Relaxed structures from a DFT study of a free-standing 1.07 nm diameter [110] nanowire of RhSi (P213); 46 atoms per repeat

They can include metastable forms, forms that only their symmetry keeps from distorting, and reference structures, such as a clean host or a free molecule. Many lattices were held, and may come from another functional.

A wire (23 Rh and 23 Si atoms), relaxed in PBEsol:
46
Lattice="6.6266 0 0 0 21.7 0 0 -10.85 18.7928" pbc="T F F"
Si 6.017 3.845 5.592
Rh 4.997 5.991 5.56
Si 2.801 7.003 5.593
Rh 1.596 2.812 5.653
Si 3.338 4.371 6.195
Rh 1.073 5.539 6.327
Si 6.53 7.713 6.272
Si 6.59 1.227 6.454
Rh 4.389 2.204 6.541
Rh 4.228 8.637 6.48
Si 2.222 8.898 7.708
Si 2.291 2.064 7.75
Si 5.576 5.451 7.802
Rh 6.566 9.534 7.761
Rh 6.617 3.24 7.874
Rh 3.307 6.376 7.873
Si 1.675 4.857 8.611
Si 5.008 1.516 8.722
Rh 0.608 7.02 8.658
Si 4.939 8.075 8.654
Rh 0.62 0.672 8.766
Rh 4.029 3.817 8.765
Rh 4.069 10.173 8.821
Si 2.733 0.576 9.88
Rh 1.679 2.915 10.01
Rh 1.682 9.275 10.016
Si 6.061 10.254 10.068
Si 5.995 3.796 10.219
Rh 4.986 6.092 10.165
Si 2.696 7.081 10.153
Rh 4.259 2.019 10.944
Si 0.048 7.61 10.947
Si 6.548 1.247 11.008
Si 3.329 4.416 11.019
Rh 1.055 5.433 10.99
Rh 4.183 8.739 11.074
Rh 6.614 9.48 12.235
Si 2.246 2.287 12.376
Rh 0.043 3.206 12.393
Rh 3.342 6.504 12.449
Si 2.166 8.693 12.393
Si 5.552 5.413 12.586
Rh 3.874 3.816 13.189
Si 1.74 4.786 13.248
Si 5.109 7.945 13.172
Rh 0.643 6.931 13.265

A wire (23 Rh and 23 Si atoms), relaxed in r2SCAN:
46
Lattice="6.6266 0 0 0 21.7 0 0 -10.85 18.7928" pbc="T F F"
Rh 5.004 5.977 5.538
Rh 1.586 2.791 5.626
Si 6.016 3.832 5.588
Si 2.814 6.981 5.582
Si 3.336 4.362 6.174
Rh 1.082 5.54 6.314
Si 6.516 7.712 6.275
Si 6.582 1.21 6.458
Rh 4.384 2.193 6.531
Rh 4.21 8.644 6.463
Si 2.275 2.066 7.738
Si 2.221 8.918 7.707
Rh 6.572 9.55 7.741
Si 5.573 5.452 7.797
Rh 6.626 3.24 7.871
Rh 3.309 6.381 7.875
Si 1.677 4.859 8.619
Si 4.938 8.096 8.646
Si 5.013 1.519 8.716
Rh 0.599 7.019 8.653
Rh 0.621 0.652 8.764
Rh 4.029 3.818 8.766
Rh 4.079 10.206 8.818
Si 2.774 0.564 9.808
Rh 1.68 2.902 10.022
Rh 1.671 9.285 10.016
Si 6.063 10.265 10.075
Si 5.995 3.785 10.231
Rh 4.988 6.092 10.174
Si 2.696 7.085 10.16
Rh 4.254 2.001 10.945
Si 6.531 1.234 11.004
Si 3.336 4.408 11.038
Rh 1.062 5.434 11.001
Si 0.052 7.617 10.955
Rh 4.175 8.752 11.079
Rh 6.609 9.488 12.253
Si 2.258 2.304 12.396
Rh 0.048 3.193 12.407
Si 2.157 8.701 12.402
Rh 3.342 6.519 12.465
Si 5.553 5.414 12.582
Rh 3.879 3.828 13.223
Si 5.105 7.948 13.182
Si 1.744 4.787 13.26
Rh 0.634 6.927 13.293
